Relaxed crystal structures

BiScO4 (C2/c), relaxed in HSE06:
{"group": "C2/c", "cell": {"a": 7.062, "b": 10.92, "c": 5.06, "beta": 132.67}, "sites": [["Sc", "4e", 0, 0.1483, 0.25], ["Bi", "4e", 0, 0.6012, 0.25], ["O", "8f", 0.1895, 0.2852, 0.6797], ["O", "8f", 0.2446, 0.4633, 0.2764]]}

ScSbO4 (C2/c), relaxed in HSE06:
{"group": "C2/c", "cell": {"a": 6.758, "b": 10.69, "c": 4.903, "beta": 130.68}, "sites": [["Sc", "4e", 0, 0.1502, 0.25], ["Sb", "4e", 0, 0.5932, 0.25], ["O", "8f", 0.1735, 0.29, 0.6711], ["O", "8f", 0.2361, 0.4628, 0.2596]]}

LaSbO4 (C2/c), relaxed in HSE06:
{"group": "C2/c", "cell": {"a": 7.183, "b": 11.353, "c": 5.09, "beta": 126.68}, "sites": [["La", "4e", 0, 0.144, 0.25], ["Sb", "4e", 0, 0.5869, 0.25], ["O", "8f", 0.15, 0.2968, 0.6628], ["O", "8f", 0.2145, 0.467, 0.2113]]}

NdSbO4 (C2/c), relaxed in HSE06:
{"group": "C2/c", "cell": {"a": 7.106, "b": 11.196, "c": 5.082, "beta": 127.78}, "sites": [["Nd", "4e", 0, 0.1416, 0.25], ["Sb", "4e", 0, 0.5899, 0.25], ["O", "8f", 0.1514, 0.2941, 0.6616], ["O", "8f", 0.2217, 0.4683, 0.2154]]}
